Relaxed crystal structures

Mg2Zr (I4/mmm), no spin, relaxed in r2SCAN:
{"group": "I4/mmm", "cell": {"a": 3.182, "c": 13.142}, "sites": [["Zr", "2a", 0, 0, 0], ["Mg", "4e", 0, 0, 0.3325]]}
